Relaxed structures from a DFT study of the rock-salt TaC(001) / bcc Mo(110) junction

They can include metastable forms and reference structures, such as a clean host or a free molecule. Learned potentials proposed many of the starting structures, and made any amorphous part.

The stack (25 C, 34 Mo and 25 Ta atoms), relaxed in r2SCAN under constraints:
84
Lattice="4.4589 0 0 -2.2294 11.0912 0 0 0 34" pbc="T T F"
C 0 0 6.5
Ta 2.229 0 6.5
Ta 0 2.218 6.5
C 2.229 2.218 6.5
C 0 4.436 6.5
Ta 2.229 4.436 6.5
Ta 0 6.655 6.5
C 2.229 6.655 6.5
C 0 8.873 6.5
Ta 2.229 8.873 6.5
Ta 0 0 8.733
C 2.229 0 8.733
C 0 2.218 8.733
Ta 2.229 2.218 8.733
Ta 0 4.436 8.733
C 2.229 4.436 8.733
C 0 6.655 8.733
Ta 2.229 6.655 8.733
Ta 0 8.873 8.733
C 2.229 8.873 8.733
Ta 0 2.206 10.928
C 2.229 2.213 10.944
C 0 4.442 10.944
Ta 2.229 4.449 10.928
Ta 0 6.676 10.954
C 2.23 6.664 10.982
C 0 8.873 11.018
Ta 2.229 8.873 10.958
Ta 0 11.07 10.954
C 2.229 11.082 10.982
C 0 2.211 13.124
C 2.23 4.444 13.124
Ta 2.23 2.209 13.152
Ta 0 4.446 13.152
C 0 6.665 13.183
Ta 2.229 6.682 13.236
C 0 11.081 13.183
Ta 2.23 11.064 13.236
Ta 0 8.873 13.303
C 2.229 8.873 13.308
Ta 2.23 0.063 15.349
Ta 0.001 2.246 15.275
Ta 2.229 4.409 15.275
Ta -0.001 6.593 15.349
C 2.23 2.24 15.353
C 0 4.415 15.353
C 0.001 0.049 15.454
C 2.229 6.607 15.454
Ta 2.229 8.873 15.555
C 0 8.873 15.894
Mo 2.231 2.453 17.465
Mo -0.001 4.202 17.465
Mo 0.001 0.627 17.558
Mo 2.228 6.028 17.558
Mo -0.001 7.559 17.81
Mo 0.002 10.187 17.81
Mo -0.001 2.522 19.724
Mo 2.231 4.133 19.724
Mo 2.23 0.958 19.809
Mo -0.001 5.697 19.809
Mo 2.229 7.291 19.869
Mo 2.23 10.455 19.869
Mo 0 8.873 19.974
Mo 0.001 0.961 22.02
Mo 2.23 2.546 21.997
Mo -0.001 4.109 21.997
Mo 2.228 5.694 22.02
Mo 0 7.267 22.086
Mo 2.229 8.873 22.078
Mo 0 10.479 22.086
Mo 2.229 0.951 24.263
Mo 0 2.535 24.263
Mo 2.229 4.12 24.263
Mo 0 5.704 24.263
Mo 2.229 7.289 24.263
Mo 0 8.873 24.263
Mo 2.229 10.458 24.263
Mo 0 0.951 26.486
Mo 2.229 2.535 26.486
Mo 0 4.12 26.486
Mo 2.229 5.704 26.486
Mo 0 7.289 26.486
Mo 2.229 8.873 26.486
Mo 0 10.458 26.486

The stack (25 C, 35 Mo and 25 Ta atoms), relaxed in r2SCAN under constraints:
85
Lattice="4.4589 0 0 -2.2294 11.0912 0 0 0 34" pbc="T T F"
C 0 0 6.5
Ta 2.229 0 6.5
Ta 0 2.218 6.5
C 2.229 2.218 6.5
C 0 4.436 6.5
Ta 2.229 4.436 6.5
Ta 0 6.655 6.5
C 2.229 6.655 6.5
C 0 8.873 6.5
Ta 2.229 8.873 6.5
Ta 0 0 8.733
C 2.229 0 8.733
C 0 2.218 8.733
Ta 2.229 2.218 8.733
Ta 0 4.436 8.733
C 2.229 4.436 8.733
C 0 6.655 8.733
Ta 2.229 6.655 8.733
Ta 0 8.873 8.733
C 2.229 8.873 8.733
Ta 2.229 0 10.936
Ta 0 2.202 10.95
Ta 2.229 4.426 10.935
Ta 0 6.666 10.935
Ta 2.23 8.889 10.95
C 0 0 11.002
C 2.229 2.21 10.982
C 0 4.433 10.956
C 2.23 6.659 10.956
C 0 8.881 10.982
C 2.229 4.43 13.143
C 0 6.661 13.143
C 0 2.211 13.186
Ta 2.229 2.2 13.231
Ta 0 4.433 13.174
Ta 2.23 6.659 13.174
Ta 0 8.892 13.231
C 2.23 8.88 13.186
Ta 0 0 13.269
C 2.229 0 13.253
Ta 2.229 4.466 15.308
Ta 0.001 6.627 15.308
Ta -0.001 2.271 15.359
C 0 4.456 15.388
C 2.229 6.636 15.388
Ta 2.23 8.821 15.359
Ta 2.229 0 15.544
C 2.229 2.277 15.466
C 0 8.815 15.466
C 0 0 15.67
Mo 0 4.623 17.513
Mo 2.23 6.469 17.513
Mo 2.229 2.904 17.612
Mo 0.001 8.19 17.612
Mo 0.001 1.396 17.915
Mo 2.23 9.697 17.914
Mo 2.231 0.001 18.237
Mo 2.229 4.765 19.826
Mo 0.002 6.328 19.825
Mo 0.001 3.187 19.94
Mo 2.229 7.906 19.94
Mo 2.231 1.644 20.124
Mo 0 9.449 20.124
Mo 0.001 0.001 20.182
Mo 2.231 3.206 22.211
Mo 0 4.772 22.162
Mo 2.231 6.321 22.162
Mo 0 7.887 22.211
Mo 2.23 0.001 22.295
Mo 0.002 1.616 22.269
Mo 2.229 9.477 22.269
Mo 0.001 0.001 24.451
Mo 2.23 1.585 24.451
Mo 0.001 3.17 24.451
Mo 2.23 4.754 24.451
Mo 0.001 6.339 24.451
Mo 2.23 7.923 24.451
Mo 0.001 9.508 24.451
Mo 2.23 0.001 26.673
Mo 0.001 1.585 26.673
Mo 2.23 3.17 26.673
Mo 0.001 4.754 26.673
Mo 2.23 6.339 26.673
Mo 0.001 7.923 26.673
Mo 2.23 9.508 26.673

The stack (25 C, 35 Mo and 25 Ta atoms), relaxed in r2SCAN under constraints:
85
Lattice="4.4589 0 0 -2.2294 11.0912 0 0 0 34" pbc="T T F"
C 0 0 6.5
Ta 2.229 0 6.5
Ta 0 2.218 6.5
C 2.229 2.218 6.5
C 0 4.436 6.5
Ta 2.229 4.436 6.5
Ta 0 6.655 6.5
C 2.229 6.655 6.5
C 0 8.873 6.5
Ta 2.229 8.873 6.5
Ta 0 0 8.733
C 2.229 0 8.733
C 0 2.218 8.733
Ta 2.229 2.218 8.733
Ta 0 4.436 8.733
C 2.229 4.436 8.733
C 0 6.655 8.733
Ta 2.229 6.655 8.733
Ta 0 8.873 8.733
C 2.229 8.873 8.733
Ta 2.227 0.008 10.934
Ta 2.228 8.865 10.934
C 4.456 0.001 10.957
Ta 0.009 2.223 10.966
C 2.237 2.222 10.981
C 0.014 4.436 10.999
Ta 2.241 4.435 10.984
Ta 0.01 6.649 10.967
C 2.237 6.651 10.982
C -0.003 8.872 10.957
C 2.215 0.003 13.147
C 2.216 8.87 13.146
Ta 4.437 0.004 13.184
C 0.021 2.216 13.169
Ta 2.25 2.233 13.238
Ta 0.039 4.438 13.235
C 2.263 4.436 13.198
Ta 2.253 6.642 13.239
C 0.022 6.656 13.169
Ta -0.021 8.866 13.185
Ta 0.045 2.176 15.33
Ta 0.052 6.697 15.33
Ta 2.157 8.888 15.315
Ta -0.073 11.076 15.315
Ta 2.369 4.437 15.371
C -0.092 8.886 15.401
C 2.136 11.079 15.398
C 2.254 2.186 15.598
C 2.262 6.686 15.611
C 0.108 4.437 15.967
Mo -0.327 9.119 17.536
Mo 1.907 10.86 17.533
Mo 1.738 1.382 17.739
Mo 1.731 7.513 17.745
Mo 3.759 2.979 17.796
Mo -0.709 5.912 17.792
Mo 1.453 4.447 17.928
Mo 3.899 1.264 19.941
Mo -0.561 7.628 19.94
Mo 1.722 9.207 19.873
Mo -0.506 10.778 19.871
Mo 1.597 2.85 19.991
Mo -0.672 4.448 20.04
Mo 1.595 6.043 19.993
Mo -0.554 9.207 22.14
Mo 1.675 10.778 22.14
Mo 1.656 1.257 22.172
Mo 3.859 2.846 22.189
Mo 1.618 4.447 22.198
Mo -0.601 6.048 22.189
Mo 1.657 7.636 22.172
Mo 3.88 1.278 24.395
Mo 1.65 2.862 24.395
Mo -0.579 4.447 24.395
Mo 1.65 6.031 24.395
Mo -0.579 7.616 24.395
Mo 1.65 9.2 24.395
Mo -0.579 10.785 24.395
Mo 1.65 1.278 26.617
Mo 3.88 2.862 26.617
Mo 1.65 4.447 26.617
Mo -0.579 6.031 26.617
Mo 1.65 7.616 26.617
Mo -0.579 9.2 26.617
Mo 1.65 10.785 26.617

The stack (25 C, 33 Mo and 25 Ta atoms), relaxed in r2SCAN under constraints:
83
Lattice="4.4589 0 0 -2.2294 11.0912 0 0 0 34" pbc="T T F"
C 0 0 6.5
Ta 2.229 0 6.5
Ta 0 2.218 6.5
C 2.229 2.218 6.5
C 0 4.436 6.5
Ta 2.229 4.436 6.5
Ta 0 6.655 6.5
C 2.229 6.655 6.5
C 0 8.873 6.5
Ta 2.229 8.873 6.5
Ta 0 0 8.733
C 2.229 0 8.733
C 0 2.218 8.733
Ta 2.229 2.218 8.733
Ta 0 4.436 8.733
C 2.229 4.436 8.733
C 0 6.655 8.733
Ta 2.229 6.655 8.733
Ta 0 8.873 8.733
C 2.229 8.873 8.733
C 0 0 10.943
Ta 2.229 0 10.926
Ta 0 2.241 10.939
Ta 2.229 8.85 10.939
C 2.23 2.228 10.958
C 0 4.442 10.996
Ta 2.23 4.452 10.977
Ta 0 6.64 10.977
C 2.229 6.65 10.996
C 0 8.864 10.958
C 2.23 0 13.126
C 0 2.228 13.147
C 2.23 8.864 13.147
Ta 0 0 13.156
Ta 2.229 2.237 13.193
Ta 0 8.855 13.193
Ta 0 4.439 13.27
C 2.23 4.442 13.257
C 0 6.65 13.257
Ta 2.229 6.653 13.27
C 0 0 15.341
Ta 2.229 0 15.287
Ta 0 2.179 15.304
Ta 2.23 8.913 15.304
C 2.229 2.19 15.362
Ta 2.229 4.434 15.443
Ta 0.001 6.659 15.443
C 0.001 8.902 15.362
C -0.001 4.422 15.617
C 2.23 6.67 15.617
Mo 0 0 17.429
Mo 2.229 1.957 17.451
Mo 0.001 9.135 17.451
Mo -0.001 3.563 17.598
Mo 2.23 7.529 17.598
Mo 2.229 0 19.586
Mo 0.001 1.607 19.648
Mo 2.228 9.485 19.648
Mo 2.228 3.243 19.715
Mo 0.001 7.849 19.715
Mo 0 4.766 19.796
Mo 2.229 6.326 19.796
Mo 0 0 21.862
Mo 2.229 1.58 21.88
Mo 0 3.152 21.924
Mo 2.23 7.94 21.924
Mo 0 9.512 21.88
Mo 2.229 4.748 21.952
Mo 0 6.344 21.952
Mo 2.229 0 24.131
Mo 0 1.585 24.131
Mo 2.229 3.169 24.131
Mo 0 4.754 24.131
Mo 2.229 6.338 24.131
Mo 0 7.923 24.131
Mo 2.229 9.507 24.131
Mo 0 0 26.354
Mo 2.229 1.585 26.354
Mo 0 3.169 26.354
Mo 2.229 4.754 26.354
Mo 0 6.338 26.354
Mo 2.229 7.923 26.354
Mo 0 9.507 26.354

One of the parted halves (25 C and 25 Ta atoms), relaxed in r2SCAN with the first 20 atoms held:
50
Lattice="4.4589 0 0 -2.2294 11.0912 0 0 0 34" pbc="T T F"
C 0 0 6.5
Ta 2.229 0 6.5
Ta 0 2.218 6.5
C 2.229 2.218 6.5
C 0 4.436 6.5
Ta 2.229 4.436 6.5
Ta 0 6.655 6.5
C 2.229 6.655 6.5
C 0 8.873 6.5
Ta 2.229 8.873 6.5
Ta 0 0 8.733
C 2.229 0 8.733
C 0 2.218 8.733
Ta 2.229 2.218 8.733
Ta 0 4.436 8.733
C 2.229 4.436 8.733
C 0 6.655 8.733
Ta 2.229 6.655 8.733
Ta 0 8.873 8.733
C 2.229 8.873 8.733
C 0 0 10.958
Ta 2.229 0 10.992
Ta 0 2.218 10.992
C 2.229 2.218 10.958
C 0 4.437 10.958
Ta 2.229 4.437 10.992
Ta 0 6.655 10.992
C 2.229 6.655 10.958
C 0 8.873 10.958
Ta 2.229 8.873 10.992
Ta 0 0.001 13.184
C 2.229 0 13.207
C 0 2.219 13.207
Ta 2.229 2.219 13.184
Ta 0 4.437 13.184
C 2.229 4.437 13.207
C 0 6.655 13.207
Ta 2.229 6.655 13.184
Ta 0 8.873 13.184
C 2.229 8.873 13.207
Ta 2.229 0 15.299
Ta 0 2.219 15.299
Ta 2.229 4.437 15.299
Ta 0 6.655 15.299
Ta 2.229 8.873 15.299
C 0 0 15.5
C 2.229 2.218 15.5
C 0 4.437 15.5
C 2.229 6.655 15.5
C 0 8.873 15.5

One of the parted halves (35 Mo atoms), relaxed in r2SCAN with the first 14 atoms held:
35
Lattice="4.4589 0 0 -2.2294 11.0912 0 0 0 34" pbc="T T F"
Mo 2.229 0.951 24.263
Mo 0 2.535 24.263
Mo 2.229 4.12 24.263
Mo 0 5.704 24.263
Mo 2.229 7.289 24.263
Mo 0 8.873 24.263
Mo 2.229 10.458 24.263
Mo 0 0.951 26.486
Mo 2.229 2.535 26.486
Mo 0 4.12 26.486
Mo 2.229 5.704 26.486
Mo 0 7.289 26.486
Mo 2.229 8.873 26.486
Mo 0 10.458 26.486
Mo 0 0.951 17.691
Mo 2.23 2.536 17.691
Mo 0.001 4.121 17.69
Mo 2.23 5.705 17.691
Mo 0.001 7.289 17.691
Mo 2.23 8.874 17.69
Mo 0.001 10.458 17.691
Mo 2.23 0.951 19.803
Mo 0 2.535 19.803
Mo 2.23 4.12 19.803
Mo 0.001 5.704 19.803
Mo 2.23 7.289 19.803
Mo 0 8.873 19.803
Mo 2.23 10.458 19.803
Mo 0 0.951 22.039
Mo 2.23 2.536 22.039
Mo 0 4.12 22.039
Mo 2.23 5.704 22.039
Mo 0 7.289 22.039
Mo 2.23 8.874 22.039
Mo 0 10.458 22.039
